Relaxed structures from a DFT study of interstitial Nb in Si (Fd-3m)

They can include metastable forms and reference structures, such as a clean host or a free molecule. Learned potentials proposed many of the starting structures, and made any amorphous part.

A periodic cell (NbSi256, charge +1, net moment 2 μB), relaxed in HSE06:
257
Lattice="-10.8781 10.8781 10.8781 10.8781 -10.8781 10.8781 10.8781 10.8781 -10.8781" pbc="T T T"
Si 9.516 9.519 -9.518
Si 10.874 8.163 -8.155
Si 8.157 10.879 -8.158
Si 9.517 6.802 -6.794
Si 14.954 6.797 -6.798
Si 6.799 9.519 -6.798
Si 9.517 12.237 -6.798
Si 5.442 5.436 -5.435
Si 10.875 5.437 -5.438
Si 8.157 8.16 -5.436
Si 13.589 8.153 -5.442
Si 5.441 10.879 -5.437
Si 10.876 10.878 -5.438
Si 9.516 4.079 -4.079
Si 6.799 6.799 -4.078
Si 12.233 6.796 -4.079
Si 4.083 9.521 -4.076
Si 9.517 9.519 -4.078
Si 6.801 12.24 -4.081
Si 4.087 14.956 -4.082
Si 5.44 2.717 -2.719
Si 10.878 2.721 -2.721
Si 16.316 2.719 -2.72
Si 2.725 5.432 -2.718
Si 8.158 5.439 -2.719
Si 13.596 5.438 -2.723
Si 5.44 8.158 -2.717
Si 10.877 8.158 -2.72
Si 2.716 10.871 -2.712
Si 8.159 10.88 -2.721
Si 5.441 13.596 -2.72
Si 2.744 16.343 -2.737
Si 4.079 1.359 -1.36
Si 9.519 1.362 -1.362
Si 14.957 1.36 -1.361
Si 6.799 4.079 -1.361
Si 12.238 4.08 -1.362
Si 17.676 4.077 -1.36
Si 4.08 6.797 -1.36
Si 9.517 6.799 -1.361
Si 14.952 6.794 -1.357
Si 1.366 9.51 -1.351
Si 6.799 9.523 -1.364
Si 12.235 9.519 -1.36
Si 4.083 12.235 -1.362
Si 1.425 15.024 -1.309
Si 10.876 0.001 -0.003
Si 21.752 0 -0.001
Si 2.715 2.716 -0.003
Si 8.159 2.718 -0.003
Si 13.599 2.723 -0.003
Si 0.002 5.431 0.006
Si 5.44 5.438 -0.001
Si 10.881 5.441 -0.003
Si 2.724 8.152 0.007
Si 8.16 8.166 -0.007
Si 0.018 10.858 0.02
Si 5.44 10.876 0.001
Si 2.735 13.584 0.016
Si 8.157 13.595 -0.001
Si -0.015 16.334 0.016
Si 6.795 6.812 1.347
Si 4.076 -1.359 1.359
Si 9.515 -1.357 1.355
Si 1.354 1.36 1.357
Si 6.8 1.357 1.355
Si 12.236 1.363 1.352
Si 17.677 1.36 1.36
Si -1.36 4.075 1.363
Si 4.071 4.082 1.352
Si 9.521 4.078 1.352
Si 14.958 4.08 1.359
Si 1.358 6.797 1.362
Si 12.237 6.8 1.359
Si -1.358 9.513 1.373
Si 4.08 9.519 1.362
Si 9.517 9.52 1.36
Si 1.363 12.235 1.372
Si 6.798 12.237 1.36
Si -1.364 14.961 1.372
Si 4.086 14.96 1.368
Si 1.361 17.685 1.368
Si 16.318 -2.718 2.721
Si 2.711 -0.002 2.714
Si 8.15 -0.008 2.723
Si 13.622 0.018 2.694
Si -0.001 2.717 2.722
Si 5.422 2.706 2.703
Si 10.888 2.73 2.718
Si 16.32 2.723 2.718
Si -2.717 5.438 2.721
Si 2.717 5.437 2.722
Si 13.602 5.444 2.715
Si 8.176 5.465 2.694
Si 0.002 8.153 2.728
Si 5.44 8.161 2.721
Si 10.881 8.163 2.718
Si -2.72 10.879 2.724
Si 2.725 10.877 2.727
Si 8.158 10.878 2.72
Si -0.002 13.597 2.723
Si 5.442 13.594 2.723
Si -2.722 16.324 2.727
Si 2.716 16.315 2.721
Si 12.304 -1.411 4.013
Si 6.747 4.146 4.013
Si 1.356 -1.358 4.08
Si 6.79 -1.368 4.073
Si 4.067 1.357 4.076
Si 9.522 1.364 4.055
Si 14.965 1.363 4.081
Si -4.077 4.08 4.079
Si 1.357 4.078 4.081
Si 12.243 4.085 4.074
Si -1.361 6.796 4.084
Si 4.071 6.807 4.077
Si 9.521 6.807 4.081
Si -4.08 9.518 4.082
Si 1.358 9.52 4.082
Si 6.798 9.52 4.08
Si -1.361 12.238 4.083
Si 4.082 12.238 4.084
Si 9.516 12.238 4.08
Si -4.078 14.957 4.082
Si 1.358 14.956 4.081
Si 10.876 -5.442 5.44
Si 8.137 -2.739 5.42
Si 10.938 -0.119 5.379
Si 5.418 -0.02 5.42
Si -2.719 2.721 5.438
Si 2.715 2.718 5.441
Si 13.599 2.73 5.429
Si 8.038 2.78 5.379
Si -5.436 5.441 5.436
Si -0.001 5.437 5.442
Si 10.888 5.441 5.429
Si -2.72 8.158 5.44
Si 2.715 8.163 5.443
Si 8.159 8.162 5.441
Si -5.44 10.879 5.44
Si -0.002 10.878 5.441
Si 5.44 10.878 5.442
Si -2.721 13.597 5.441
Si 2.717 13.595 5.44
Si 8.157 13.596 5.44
Si 5.433 16.309 5.436
Si 13.613 -2.735 5.453
Si 5.422 5.456 5.453
Si 6.793 -4.092 6.797
Si 12.241 -4.091 6.802
Si 9.536 -1.45 6.781
Si 4.066 -1.365 6.797
Si 1.355 1.36 6.799
Si 6.708 1.378 6.781
Nb 9.512 1.355 6.804
Si 12.262 1.364 6.794
Si -1.361 4.079 6.8
Si 4.067 4.083 6.802
Si 9.522 4.105 6.794
Si -4.079 6.799 6.799
Si 1.354 6.802 6.799
Si 6.8 6.804 6.802
Si 12.236 6.807 6.796
Si -6.799 9.52 6.799
Si -1.362 9.519 6.799
Si 4.079 9.519 6.8
Si 9.519 9.521 6.797
Si -4.08 12.237 6.799
Si 1.358 12.237 6.8
Si 6.798 12.238 6.8
Si -6.796 14.953 6.8
Si 4.076 14.954 6.799
Si 5.426 -2.732 8.145
Si 10.876 -8.16 8.159
Si 8.158 -5.443 8.158
Si 10.896 -2.739 8.179
Si 8.105 -0.053 8.211
Si 2.714 0.001 8.158
Si -0.003 2.719 8.159
Si 5.419 2.739 8.179
Si -2.721 5.439 8.158
Si 2.711 5.445 8.16
Si 8.15 5.436 8.167
Si -5.433 8.166 8.156
Si -0.004 8.16 8.159
Si 5.437 8.161 8.161
Si 10.876 8.162 8.158
Si -8.16 10.878 8.158
Si -2.718 10.88 8.158
Si 2.718 10.879 8.159
Si 8.16 10.879 8.157
Si 10.937 2.78 8.278
Si 9.516 -9.518 9.518
Si 12.237 -6.801 9.517
Si 9.52 -4.092 9.524
Si -1.361 1.359 9.518
Si 4.066 1.362 9.524
Si -4.079 4.079 9.518
Si 1.356 4.079 9.517
Si 6.79 4.086 9.527
Si -6.787 6.812 9.521
Si -1.362 6.799 9.518
Si 4.076 6.8 9.518
Si 9.515 6.804 9.516
Si -9.52 9.52 9.518
Si -4.076 9.523 9.518
Si 1.358 9.519 9.517
Si 6.802 9.519 9.515
Si 6.76 -1.398 9.557
Si 9.536 1.378 9.609
Si 8.158 -8.159 10.879
Si 5.44 -5.44 10.877
Si 2.718 -2.718 10.877
Si 8.172 -2.732 10.891
Si -0.001 0.001 10.879
Si 5.426 0.014 10.891
Si 2.711 2.723 10.884
Si 8.137 2.739 10.898
Si -5.438 5.438 10.877
Si -0.005 5.436 10.875
Si 5.432 5.445 10.885
Si -8.161 8.16 10.877
Si -2.723 8.158 10.877
Si 2.717 8.16 10.877
Si 8.155 8.161 10.879
Si -5.441 10.876 10.877
Si 5.445 10.881 10.871
Si 6.796 -4.084 12.243
Si 4.074 -1.362 12.243
Si 1.355 1.36 12.241
Si -1.361 4.075 12.235
Si 4.076 4.079 12.24
Si -4.08 6.797 12.237
Si 1.361 6.791 12.23
Si 6.798 6.8 12.24
Si 4.091 9.516 12.225
Si 6.793 1.362 12.251
Si 5.44 -2.718 13.599
Si 2.718 0.004 13.599
Si -0.004 2.719 13.6
Si 5.433 2.723 13.606
Si -2.722 5.432 13.592
Si 2.717 5.438 13.6
Si -0.014 8.143 13.581
Si -5.446 8.152 13.592
Si 4.08 -4.078 14.958
Si 1.36 -1.357 14.957
Si 4.076 1.36 14.962
Si -4.078 4.077 14.958
Si 1.358 4.078 14.959
Si -1.364 6.787 14.954
Si 4.086 6.791 14.956
Si 2.721 -2.716 16.314
Si 0 0.001 16.316
Si 2.717 2.719 16.32
Si 1.358 1.36 17.679
Si -1.361 4.076 17.677

A periodic cell (NbSi256, net moment 1 μB), relaxed in HSE06:
257
Lattice="-10.8781 10.8781 10.8781 10.8781 -10.8781 10.8781 10.8781 10.8781 -10.8781" pbc="T T T"
Si 9.513 6.807 -6.795
Si 6.806 9.513 -6.795
Si 5.438 5.439 -5.438
Si 13.627 8.112 -5.409
Si 8.156 8.157 -5.434
Si 8.111 13.628 -5.409
Si 4.078 4.078 -4.08
Si 9.515 4.078 -4.08
Si 14.956 4.079 -4.081
Si 6.797 6.797 -4.077
Si 12.222 6.785 -4.066
Si 9.504 9.505 -4.065
Si 6.784 12.222 -4.066
Si 4.079 14.957 -4.081
Si 10.876 2.72 -2.72
Si 16.316 2.721 -2.721
Si 8.157 5.438 -2.718
Si 13.597 5.434 -2.714
Si 5.437 8.158 -2.718
Si 10.872 8.155 -2.71
Si 2.719 10.877 -2.72
Si 8.154 10.872 -2.71
Si 5.433 13.598 -2.714
Si 2.72 16.317 -2.721
Si 9.518 1.36 -1.36
Si 14.955 1.361 -1.362
Si 6.798 4.078 -1.358
Si 12.235 4.076 -1.357
Si 4.077 6.799 -1.358
Si 9.516 6.793 -1.353
Si 1.359 9.518 -1.36
Si 6.793 9.517 -1.353
Si 4.075 12.236 -1.357
Si 1.36 14.956 -1.362
Si 10.878 0.002 0.001
Si 16.315 0.006 0.002
Si 2.749 2.75 -0.047
Si 8.158 2.719 0.002
Si 13.596 2.718 -0.001
Si 5.439 5.44 0.001
Si 10.877 5.436 0.004
Si 2.718 8.158 0.002
Si 8.156 8.156 0.003
Si 0.001 10.878 0.001
Si 5.435 10.878 0.004
Si 10.876 10.876 0.001
Si 2.717 13.597 -0.001
Si 0.005 16.316 0.002
Si 1.435 1.436 1.344
Si 14.959 -1.358 1.361
Si 6.798 1.359 1.361
Si 12.238 1.36 1.361
Si 17.684 1.364 1.354
Si 4.083 4.084 1.37
Si 9.518 4.078 1.362
Si 14.955 4.08 1.356
Si 1.359 6.799 1.361
Si 6.798 6.799 1.363
Si 12.237 6.8 1.359
Si 4.077 9.519 1.362
Si 9.516 9.517 1.36
Si 1.359 12.238 1.361
Si 6.799 12.238 1.359
Si -1.358 14.96 1.361
Si 4.079 14.956 1.356
Si 1.363 17.685 1.354
Si 10.878 -2.718 2.721
Si 16.315 -2.717 2.725
Nb 0.003 0.004 2.723
Si 2.804 0.002 2.722
Si 8.159 -0.002 2.717
Si 13.597 0 2.719
Si 19.019 -0.024 2.695
Si 5.446 2.724 2.725
Si 10.878 2.719 2.72
Si 16.315 2.716 2.712
Si 0.002 2.805 2.722
Si 2.724 5.447 2.725
Si 8.163 5.443 2.721
Si 13.597 5.439 2.717
Si -0.003 8.16 2.717
Si 5.442 8.163 2.721
Si 10.879 8.16 2.719
Si -2.718 10.878 2.721
Si 2.718 10.879 2.72
Si 8.16 10.88 2.719
Si 0 13.598 2.719
Si 5.438 13.598 2.718
Si -2.718 16.316 2.725
Si 2.716 16.315 2.712
Si -0.025 19.02 2.695
Si 9.518 -4.079 4.079
Si 14.956 -4.081 4.08
Si 6.798 -1.358 4.078
Si 12.238 -1.358 4.079
Si 4.093 1.378 4.097
Si 9.519 1.357 4.076
Si 14.959 1.359 4.078
Si 1.377 4.094 4.097
Si 6.805 4.085 4.08
Si 12.239 4.079 4.078
Si -1.359 6.799 4.078
Si 4.084 6.806 4.08
Si 9.521 6.802 4.08
Si -4.079 9.518 4.079
Si 1.357 9.519 4.076
Si 6.801 9.522 4.08
Si -1.359 12.238 4.079
Si 4.078 12.24 4.078
Si -4.082 14.956 4.08
Si 1.358 14.959 4.078
Si 1.435 -1.375 4.155
Si -1.376 1.436 4.155
Si 10.876 -5.439 5.439
Si 8.158 -2.717 5.437
Si 13.596 -2.72 5.437
Si 5.446 0.006 5.443
Si 10.878 0.001 5.438
Si 16.314 -0.007 5.436
Si 2.729 2.729 5.448
Si 8.159 2.716 5.435
Si 13.599 2.718 5.437
Si 0.005 5.447 5.443
Si 5.442 5.442 5.439
Si 10.879 5.438 5.437
Si -2.718 8.158 5.437
Si 2.715 8.16 5.435
Si 8.161 8.162 5.44
Si 13.596 8.158 5.437
Si -5.44 10.877 5.439
Si 0 10.879 5.438
Si 5.437 10.88 5.437
Si -2.721 13.597 5.437
Si 2.718 13.6 5.437
Si 8.158 13.596 5.438
Si -0.008 16.315 5.436
Si 0.002 0.002 5.524
Si 9.515 -6.799 6.797
Si 6.798 -4.077 6.797
Si 12.235 -4.076 6.795
Si 9.518 -1.357 6.797
Si 14.955 -1.363 6.799
Si 4.083 -1.349 6.803
Si 1.377 1.378 6.813
Si 6.805 1.361 6.804
Si 12.239 1.359 6.798
Si -1.35 4.084 6.803
Si 4.085 4.086 6.805
Si 9.52 4.072 6.791
Si -4.078 6.799 6.797
Si 1.36 6.806 6.804
Si 6.8 6.801 6.797
Si 12.238 6.797 6.797
Si -1.357 9.519 6.797
Si 4.071 9.521 6.791
Si 9.52 9.52 6.801
Si -4.077 12.236 6.795
Si 1.358 12.24 6.798
Si 6.796 12.239 6.797
Si 8.158 5.428 8.147
Si 5.427 8.159 8.147
Si 8.157 -5.437 8.157
Si 13.597 -5.434 8.153
Si 5.439 -2.718 8.159
Si 10.877 -2.715 8.155
Si 2.724 0.006 8.166
Si 8.163 0.002 8.162
Si 0.006 2.724 8.166
Si 5.442 2.72 8.161
Si 10.879 2.719 8.157
Si -2.719 5.44 8.159
Si 2.719 5.442 8.161
Si -5.438 8.158 8.157
Si 0.001 8.163 8.162
Si 10.884 8.161 8.156
Si -2.716 10.878 8.155
Si 2.718 10.88 8.157
Si 8.16 10.884 8.156
Si -5.434 13.598 8.153
Si 9.512 -9.514 9.526
Si 6.797 -6.796 9.516
Si 12.222 -6.785 9.504
Si 4.077 -4.077 9.518
Si 9.516 -4.072 9.512
Si 1.359 -1.358 9.518
Si 6.798 -1.356 9.518
Si -1.359 1.359 9.518
Si 4.085 1.361 9.525
Si 9.521 1.361 9.521
Si -4.078 4.078 9.518
Si 1.36 4.085 9.525
Si 6.8 4.078 9.52
Si -6.797 6.797 9.516
Si -1.357 6.799 9.518
Si 4.077 6.801 9.52
Si 9.531 6.778 9.497
Si -9.515 9.513 9.525
Si -4.072 9.517 9.512
Si 1.361 9.522 9.521
Si 6.778 9.531 9.497
Si -6.786 12.222 9.503
Si 8.092 8.093 10.812
Si 8.156 -8.153 10.875
Si 5.437 -5.437 10.877
Si 10.872 -5.429 10.874
Si 2.718 -2.717 10.877
Si 8.156 -2.717 10.875
Si 5.442 0.002 10.882
Si -2.718 2.719 10.877
Si 2.715 2.716 10.879
Si 8.161 2.721 10.881
Si -5.438 5.438 10.877
Si 0.001 5.443 10.882
Si 5.427 5.428 10.878
Si -8.153 8.157 10.875
Si -2.717 8.156 10.875
Si 2.72 8.162 10.881
Si -5.43 10.872 10.874
Si 10.853 10.854 10.86
Si 9.424 9.426 12.144
Si 9.505 -6.784 12.224
Si 6.793 -4.072 12.236
Si 4.077 -1.357 12.238
Si 9.516 -1.359 12.236
Si 1.356 1.357 12.238
Si 6.801 1.361 12.241
Si -1.357 4.078 12.238
Si 4.071 4.072 12.24
Si -4.073 6.794 12.236
Si 1.361 6.802 12.241
Si -6.785 9.505 12.224
Si -1.36 9.517 12.236
Si 6.777 6.778 12.25
Si 8.155 -5.429 13.591
Si 5.435 -2.715 13.597
Si 2.718 0.001 13.598
Si 0 2.719 13.598
Si 5.437 2.719 13.599
Si -2.716 5.436 13.597
Si 2.718 5.438 13.599
Si -5.43 8.155 13.591
Si 6.784 -6.785 14.941
Si -6.786 6.785 14.941
Si 4.076 -4.076 14.955
Si 1.359 -1.358 14.957
Si -1.359 1.36 14.957
Si 4.078 1.359 14.958
Si -4.077 4.076 14.955
Si 1.358 4.079 14.958
Si 5.434 -5.434 16.317
Si 0 0 16.317
Si 2.718 2.718 16.319
Si -5.434 5.434 16.317
Si 4.079 -1.363 17.675
Si 1.358 1.359 17.678
Si 2.716 -0.007 19.034
Si -0.008 2.717 19.034

A periodic cell (NbSi256, charge -1), relaxed in HSE06:
257
Lattice="-10.8781 10.8781 10.8781 10.8781 -10.8781 10.8781 10.8781 10.8781 -10.8781" pbc="T T T"
Si 9.512 6.802 -6.793
Si 6.801 9.512 -6.793
Si 5.437 5.437 -5.437
Si 10.868 5.438 -5.44
Si 8.155 8.156 -5.436
Si 4.077 4.078 -4.079
Si 9.517 4.076 -4.076
Si 14.955 4.08 -4.082
Si 6.798 6.798 -4.079
Si 12.224 6.79 -4.071
Si 4.075 9.517 -4.076
Si 9.512 9.512 -4.082
Si 6.79 12.224 -4.071
Si 4.08 14.956 -4.081
Si 10.875 2.717 -2.717
Si 16.315 2.722 -2.722
Si 8.156 5.437 -2.718
Si 13.594 5.437 -2.717
Si 5.437 8.157 -2.718
Si 10.868 8.159 -2.718
Si 2.717 10.875 -2.717
Si 8.158 10.868 -2.718
Si 5.436 13.595 -2.717
Si 2.721 16.315 -2.722
Si 9.517 1.358 -1.358
Si 14.953 1.361 -1.363
Si 6.798 4.078 -1.358
Si 12.235 4.077 -1.358
Si 4.077 6.798 -1.358
Si 9.517 6.796 -1.356
Si 1.357 9.517 -1.358
Si 6.795 9.517 -1.356
Si 4.076 12.236 -1.357
Si 10.878 0 0.002
Si 16.315 0.01 0
Si 8.155 2.716 0.003
Si 13.596 2.72 -0.001
Si 2.75 2.751 -0.031
Si 5.441 5.442 0.003
Si 10.875 5.437 0.002
Si 2.716 8.155 0.003
Si 8.158 8.158 0.001
Si 0 10.878 0.002
Si 5.436 10.875 0.002
Si 2.719 13.596 0
Si 0.01 16.316 0
Si 1.416 1.417 1.303
Si 9.517 -1.359 1.36
Si 14.963 -1.357 1.362
Si 6.793 1.358 1.362
Si 12.238 1.359 1.36
Si 17.679 1.367 1.353
Si 4.088 4.088 1.373
Si 9.517 4.077 1.362
Si 14.953 4.083 1.358
Si 1.357 6.793 1.362
Si 6.801 6.801 1.362
Si 12.235 6.801 1.358
Si -1.359 9.518 1.36
Si 4.077 9.517 1.362
Si 9.519 9.519 1.359
Si 1.359 12.239 1.36
Si 6.801 12.236 1.358
Si -1.358 14.963 1.362
Si 4.082 14.954 1.358
Si 1.366 17.68 1.353
Si 10.878 -2.717 2.719
Si 16.315 -2.719 2.729
Nb 0 0 2.719
Si 2.765 0 2.719
Si 8.156 0 2.719
Si 13.599 0 2.719
Si 18.99 0.001 2.719
Si 5.44 2.72 2.729
Si 10.878 2.718 2.719
Si 16.315 2.72 2.709
Si -0.001 2.766 2.72
Si 2.719 5.441 2.729
Si 8.161 5.442 2.722
Si 13.595 5.442 2.716
Si 0 8.157 2.719
Si 5.441 8.161 2.722
Si 10.878 8.161 2.719
Si -2.718 10.878 2.719
Si 2.717 10.878 2.719
Si 8.16 10.878 2.719
Si 0 13.6 2.719
Si 5.441 13.596 2.716
Si -2.72 16.316 2.729
Si 2.719 16.316 2.709
Si 0 18.991 2.719
Si 9.517 -4.077 4.077
Si 14.953 -4.082 4.08
Si 1.416 -1.417 4.135
Si 6.793 -1.357 4.077
Si 12.238 -1.359 4.078
Si -1.417 1.417 4.136
Si 4.076 1.366 4.085
Si 9.517 1.359 4.078
Si 14.963 1.358 4.077
Si 1.366 4.077 4.085
Si 6.802 4.083 4.08
Si 12.239 4.077 4.077
Si -1.358 6.793 4.077
Si 4.082 6.803 4.08
Si 9.52 6.801 4.081
Si -4.077 9.517 4.077
Si 1.359 9.518 4.078
Si 6.801 9.521 4.081
Si -1.359 12.239 4.078
Si 4.077 12.24 4.077
Si 1.357 14.963 4.077
Si 10.875 -5.437 5.436
Si 8.155 -2.716 5.436
Si 13.596 -2.72 5.439
Si 5.44 0.01 5.439
Si 10.878 0 5.437
Si 16.315 -0.01 5.439
Si 2.722 2.723 5.442
Si 8.16 2.72 5.439
Si 13.601 2.717 5.436
Si 0.01 5.441 5.439
Si 5.441 5.441 5.441
Si 10.881 5.437 5.437
Si -2.717 8.155 5.436
Si 2.72 8.16 5.439
Si 8.161 8.162 5.442
Si -5.437 10.875 5.437
Si 0 10.878 5.437
Si 5.436 10.881 5.437
Si -2.72 13.596 5.439
Si 2.716 13.602 5.436
Si 2.75 -2.75 5.47
Si 0 0 5.485
Si -2.751 2.751 5.47
Si 9.517 -6.795 6.795
Si 6.798 -4.077 6.797
Si 12.235 -4.077 6.796
Si 9.517 -1.357 6.796
Si 4.088 -1.346 6.807
Si 1.366 1.366 6.796
Si 6.802 1.361 6.802
Si 12.239 1.358 6.796
Si -1.347 4.088 6.807
Si 4.08 4.08 6.799
Si 9.52 4.077 6.796
Si -4.078 6.798 6.797
Si 1.361 6.803 6.802
Si 6.8 6.801 6.799
Si 12.239 6.796 6.795
Si -6.796 9.517 6.795
Si -1.358 9.517 6.796
Si 4.077 9.521 6.796
Si 9.52 9.521 6.804
Si -4.077 12.236 6.796
Si 1.357 12.24 6.796
Si 6.795 12.239 6.795
Si 10.868 -8.158 8.157
Si 8.156 -5.437 8.156
Si 13.594 -5.436 8.156
Si 5.441 -2.716 8.161
Si 10.875 -2.717 8.156
Si 2.719 0.01 8.16
Si 8.161 0.003 8.161
Si 0.01 2.72 8.16
Si 5.441 2.722 8.16
Si 10.881 2.717 8.156
Si -2.717 5.442 8.161
Si 2.721 5.441 8.16
Si 8.161 5.437 8.156
Si -5.438 8.157 8.157
Si 0.002 8.161 8.161
Si 5.436 8.162 8.156
Si 10.888 8.159 8.157
Si -2.718 10.875 8.156
Si 2.717 10.881 8.156
Si 8.158 10.888 8.157
Si -5.437 13.595 8.156
Si 9.512 -9.512 9.521
Si 6.798 -6.798 9.517
Si 12.224 -6.79 9.509
Si 4.077 -4.077 9.517
Si 9.517 -4.075 9.515
Si 1.357 -1.357 9.512
Si 6.801 -1.357 9.521
Si -1.358 1.358 9.512
Si 4.082 1.361 9.522
Si 9.52 1.361 9.52
Si -4.078 4.078 9.517
Si 1.361 4.083 9.522
Si 6.8 4.08 9.52
Si 12.239 4.076 9.515
Si -6.799 6.798 9.517
Si -1.358 6.801 9.521
Si 4.08 6.801 9.52
Si 9.532 6.79 9.51
Si -9.512 9.512 9.521
Si -4.076 9.517 9.515
Si 1.361 9.521 9.52
Si 6.79 9.532 9.51
Si -6.791 12.224 9.51
Si 8.127 8.127 10.847
Si 8.155 -8.155 10.875
Si 5.437 -5.437 10.876
Si 10.868 -5.437 10.878
Si 2.716 -2.716 10.874
Si 8.158 -2.718 10.878
Si 0 0 10.876
Si 5.441 0.003 10.88
Si -2.717 2.717 10.874
Si 2.719 2.72 10.879
Si 8.161 2.723 10.881
Si -5.438 5.437 10.876
Si 0.003 5.442 10.88
Si 5.436 5.437 10.881
Si -8.156 8.156 10.875
Si -2.719 8.158 10.878
Si 2.723 8.162 10.881
Si -5.438 10.868 10.878
Si 9.512 -6.801 12.231
Si 6.795 -4.076 12.236
Si 4.077 -1.357 12.236
Si 1.359 1.359 12.237
Si 6.801 1.361 12.24
Si -1.358 4.077 12.236
Si 4.076 4.077 12.24
Si -4.076 6.796 12.236
Si 1.361 6.801 12.24
Si -6.802 9.512 12.231
Si 9.461 9.463 12.181
Si 6.789 6.79 12.251
Si 8.158 -5.437 13.587
Si 5.436 -2.717 13.595
Si 2.717 0 13.597
Si 0 2.718 13.597
Si 5.436 2.717 13.6
Si -2.718 5.437 13.595
Si 2.717 5.437 13.6
Si -5.438 8.159 13.588
Si 6.79 -6.79 14.944
Si -6.791 6.791 14.944
Si 4.076 -4.077 14.955
Si 1.359 -1.359 14.958
Si -1.359 1.359 14.958
Si 4.077 1.358 14.959
Si -4.077 4.077 14.955
Si 1.357 4.077 14.959
Si 6.795 4.076 14.959
Si 5.436 -5.436 16.314
Si 2.719 -2.72 16.316
Si 0 0 16.319
Si -2.72 2.72 16.316
Si 2.716 2.717 16.321
Si -5.437 5.437 16.314
Si 1.357 1.358 17.682
Si 2.719 -0.01 19.035
Si -0.001 0 21.71
